Relaxed point defects in Ir6BeSn5B (P-62m)

Each is one defect in a periodic cell, named by the atoms that it adds and removes. Nearby atoms may have rearranged, and its site needn't be the most stable one. Unless it was free, the lattice is the bulk crystal's, which may come from another functional.

One interstitial H atom (BBeHIr6Sn5), relaxed in r2SCAN with the lattice free:
14
Lattice="0 0 5.6687 3.2937 5.8003 0 -6.6986 0.0641 0" pbc="T T T"
Sn -2.754 0.056 0.008
Be -0.115 0.075 0.008
Sn 1.245 2.367 0.008
Sn -2.129 3.614 0.008
Ir -5.067 0.167 1.449
Ir -0.988 1.581 1.464
Ir 2.375 4.348 1.472
B -0.124 0.092 2.843
Sn -3.399 2.057 2.843
Sn 0.165 3.604 2.843
H -1.167 5.097 2.843
Ir -5.067 0.167 4.237
Ir -0.988 1.581 4.221
Ir 2.376 4.348 4.213
